Relaxed crystal structures

MgV6O5F19 (P1), relaxed in r2SCAN+U:
{"group": "P1", "cell": {"a": 5.221, "b": 5.266, "c": 14.726, "alpha": 80.09, "beta": 90.07, "gamma": 89.82}, "sites": [["Mg", "1a", -0.0002, 0.0053, -0.0023], ["V", "1a", 0.2589, 0.3679, 0.8315], ["V", "1a", 0.2809, 0.9301, 0.514], ["V", "1a", 0.3243, 0.6535, 0.192], ["V", "1a", 0.6966, 0.8508, 0.8283], ["V", "1a", 0.7621, 0.1604, 0.1996], ["V", "1a", 0.7656, 0.456, 0.5182], ["O", "1a", 0.4499, 0.6927, 0.4932], ["O", "1a", 0.4646, 0.065, 0.8158], ["O", "1a", 0.4758, 0.3859, 0.1751], ["O", "1a", 0.5546, 0.8713, 0.1764], ["O", "1a", 0.5486, 0.5674, 0.8241], ["F", "1a", 0.0584, 0.9524, 0.2061], ["F", "1a", 0.0536, 0.2612, 0.543], ["F", "1a", 0.0609, 0.6396, 0.8614], ["F", "1a", 0.1562, 0.4113, 0.7202], ["F", "1a", 0.1763, 0.0702, 0.4053], ["F", "1a", 0.1863, 0.7374, 0.0706], ["F", "1a", 0.2919, 0.2407, 0.9573], ["F", "1a", 0.3055, 0.5976, 0.3111], ["F", "1a", 0.3346, 0.9201, 0.6313], ["F", "1a", 0.5635, 0.1722, 0.4967], ["F", "1a", 0.6636, 0.428, 0.6317], ["F", "1a", 0.6955, 0.082, 0.3148], ["F", "1a", 0.7177, 0.8031, 0.957], ["F", "1a", 0.8226, 0.2127, 0.0697], ["F", "1a", 0.8212, 0.5539, 0.4022], ["F", "1a", 0.8452, 0.9144, 0.7224], ["F", "1a", 0.9523, 0.1355, 0.8619], ["F", "1a", 0.968, 0.4452, 0.2047], ["F", "1a", 0.969, 0.759, 0.5393]]}

V2OF8 (P2/c), relaxed in r2SCAN+U:
{"group": "P2/c", "cell": {"a": 8.616, "b": 5.095, "c": 14.53, "beta": 104.74}, "sites": [["V", "4g", 0.0484, 0.0719, 0.1589], ["V", "4g", 0.4148, 0.2226, 0.6213], ["O", "4g", 0.203, 0.0655, 0.6357], ["F", "2e", 0, 0.8164, 0.25], ["F", "2f", 0.5, 0.9263, 0.25], ["F", "4g", 0.0353, 0.3712, 0.1031], ["F", "4g", 0.1098, 0.0744, 0.9224], ["F", "4g", 0.1443, 0.2138, 0.2761], ["F", "4g", 0.3189, 0.3385, 0.512], ["F", "4g", 0.3568, 0.4778, 0.6836], ["F", "4g", 0.3985, 0.3342, 0.8756], ["F", "4g", 0.4426, 0.0939, 0.0849]]}

MgVF5 (C2/c), relaxed in r2SCAN+U:
{"group": "C2/c", "cell": {"a": 7.393, "b": 7.425, "c": 7.287, "beta": 120.93}, "sites": [["V", "4a", 0, 0, 0], ["Mg", "4b", 0, 0.5, 0], ["F", "4e", 0, 0.0793, 0.25], ["F", "8f", 0.3058, 0.9763, 0.1637], ["F", "8f", 0.0222, 0.2505, 0.9571]]}

V2OF8 (P2/c), relaxed in HSE06:
{"group": "P2/c", "cell": {"a": 8.848, "b": 5.977, "c": 15.243, "beta": 103.85}, "sites": [["V", "4g", 0.0594, 0.0338, 0.1647], ["V", "4g", 0.4128, 0.2268, 0.625], ["O", "4g", 0.2068, 0.092, 0.6454], ["F", "2e", 0, 0.8237, 0.25], ["F", "2f", 0.5, 0.8744, 0.25], ["F", "4g", 0.0549, 0.284, 0.1102], ["F", "4g", 0.0947, 0.0826, 0.9124], ["F", "4g", 0.1418, 0.1611, 0.2734], ["F", "4g", 0.3159, 0.2987, 0.5198], ["F", "4g", 0.3529, 0.4502, 0.6781], ["F", "4g", 0.4117, 0.3262, 0.8799], ["F", "4g", 0.4429, 0.0473, 0.1011]]}
